Relaxed surfaces of MgPd2Ga (P63/mmc)

Miller indices refer to the conventional cell with roughly a = 4.2 Å, c = 8.2 Å. A slab's termination, or an adsorbate's site, needn't be the most stable one. Unless it was free, the lattice is the bulk crystal's, which may come from another functional.

A (0001) slab (2 Ga, 2 Mg and 4 Pd atoms), relaxed in RPBE with the first 4 atoms held:
8
Lattice="4.3583 0 0 -2.1792 3.7744 0 0 0 21.4113" pbc="T T F"
Mg 0 2.516 6.038
Pd 2.179 1.258 7.241
Ga 0 0 8.042
Pd 0 2.516 8.737
Mg 2.179 1.258 10.143
Pd 0 2.516 11.595
Ga 0 0 12.362
Pd 2.179 1.258 12.861

A (0001) slab with H added as an adsorbate (6 Ga, 1 H, 6 Mg and 12 Pd atoms), relaxed in RPBE with the first 12 atoms held:
25
Lattice="0 7.5489 0 -6.5375 3.7744 0 0 0 21.4113" pbc="T T F"
Pd -2.179 1.258 6.026
Pd -4.358 5.033 6.026
Pd 0 5.033 6.026
Ga 0 0 6.528
Ga -2.179 3.774 6.528
Ga -4.358 7.549 6.528
Pd -4.358 2.516 7.304
Pd 0 2.516 7.304
Pd -2.179 6.291 7.304
Mg -2.179 1.258 8.737
Mg -4.358 5.033 8.737
Mg 0 5.033 8.737
Pd -4.292 2.477 10.183
Pd -0.05 2.487 10.179
Pd -2.18 6.368 10.183
Ga -6.512 3.762 10.855
Ga -2.177 3.803 10.857
Ga -4.39 7.531 10.907
Pd -4.361 5.04 11.694
Pd -6.533 8.801 11.695
Pd -2.235 8.777 11.938
Mg -0.028 2.499 12.921
Mg -4.428 2.582 12.925
Mg -2.157 6.201 12.924
H -1.816 1.459 13.566

A (0001) slab with H added as an adsorbate (6 Ga, 1 H, 6 Mg and 12 Pd atoms), relaxed in RPBE with the first 12 atoms held:
25
Lattice="0 7.5489 0 -6.5375 3.7744 0 0 0 21.4113" pbc="T T F"
Mg -4.358 2.516 6.038
Mg 0 2.516 6.038
Mg -2.179 6.291 6.038
Pd -2.179 1.258 7.241
Pd -4.358 5.033 7.241
Pd 0 5.033 7.241
Ga 0 0 8.042
Ga -2.179 3.774 8.042
Ga -4.358 7.549 8.042
Pd -4.358 2.516 8.737
Pd 0 2.516 8.737
Pd -2.179 6.291 8.737
Mg -2.181 1.259 10.193
Mg -4.363 5.015 10.193
Mg -6.525 8.819 10.193
Pd -0.011 2.495 11.622
Pd -2.168 6.309 11.622
Pd -4.362 10.065 11.681
Ga -2.132 3.809 12.334
Ga -4.366 7.489 12.336
Ga -0.028 7.564 12.394
Pd -4.347 5.027 12.918
Pd -6.53 8.797 12.919
Pd -2.232 8.835 12.963
H -3.763 2.179 13.293

A (0001) slab with CO added as an adsorbate (1 C, 6 Ga, 6 Mg, 1 O and 12 Pd atoms), relaxed in RPBE with the first 12 atoms held:
26
Lattice="0 7.5489 0 -6.5375 3.7744 0 0 0 21.4113" pbc="T T F"
Pd -2.179 1.258 6.026
Pd -4.358 5.033 6.026
Pd 0 5.033 6.026
Ga 0 0 6.528
Ga -2.179 3.774 6.528
Ga -4.358 7.549 6.528
Pd -4.358 2.516 7.304
Pd 0 2.516 7.304
Pd -2.179 6.291 7.304
Mg -2.179 1.258 8.737
Mg -4.358 5.033 8.737
Mg 0 5.033 8.737
Pd -4.358 2.641 10.186
Pd -6.428 6.227 10.186
Pd -2.289 6.227 10.186
Ga -2.146 3.755 10.814
Ga -0.033 7.529 10.814
Ga -4.358 7.585 10.819
Pd -2.179 1.258 11.639
Pd -0.001 5.032 11.639
Pd -4.358 5.03 12.14
Mg -0.208 2.637 12.886
Mg -1.971 6.411 12.886
Mg -4.358 9.821 12.887
C -4.358 5.026 14.048
O -4.358 5.027 15.223

A (0001) slab with CO added as an adsorbate (1 C, 6 Ga, 6 Mg, 1 O and 12 Pd atoms), relaxed in RPBE with the first 12 atoms held:
26
Lattice="0 7.5489 0 -6.5375 3.7744 0 0 0 21.4113" pbc="T T F"
Pd -2.179 1.258 6.026
Pd -4.358 5.033 6.026
Pd 0 5.033 6.026
Ga 0 0 6.528
Ga -2.179 3.774 6.528
Ga -4.358 7.549 6.528
Pd -4.358 2.516 7.304
Pd 0 2.516 7.304
Pd -2.179 6.291 7.304
Mg -2.179 1.258 8.737
Mg -4.358 5.033 8.737
Mg 0 5.033 8.737
Pd -4.34 2.544 10.163
Pd -6.503 6.291 10.163
Pd -2.241 6.257 10.214
Ga -0.045 7.524 10.671
Ga -2.168 3.788 10.885
Ga -4.342 7.552 10.902
Pd -2.15 1.27 11.678
Pd -6.512 8.83 11.674
Pd -4.432 4.992 11.763
Mg -0.145 2.628 12.901
Mg -4.337 9.895 12.909
Mg -1.899 6.452 12.98
C -4.129 5.105 13.669
O -3.338 5.573 14.461

A (0001) slab (6 Ga, 6 Mg and 12 Pd atoms), relaxed in RPBE with the first 12 atoms held:
24
Lattice="0 7.5489 0 -6.5375 3.7744 0 0 0 21.4113" pbc="T T F"
Pd -2.179 1.258 6.026
Pd -4.358 5.033 6.026
Pd 0 5.033 6.026
Ga 0 0 6.528
Ga -2.179 3.774 6.528
Ga -4.358 7.549 6.528
Pd -4.358 2.516 7.304
Pd 0 2.516 7.304
Pd -2.179 6.291 7.304
Mg -2.179 1.258 8.737
Mg -4.358 5.033 8.737
Mg 0 5.033 8.737
Pd -4.358 2.521 10.194
Pd -6.533 6.288 10.194
Pd -2.184 6.288 10.194
Ga 0 0 10.907
Ga -2.179 3.774 10.907
Ga -4.358 7.549 10.907
Pd -2.179 1.258 11.714
Pd -4.358 5.032 11.725
Pd 0 5.033 11.714
Mg -4.358 2.52 12.942
Mg -6.534 6.289 12.942
Mg -2.183 6.289 12.942
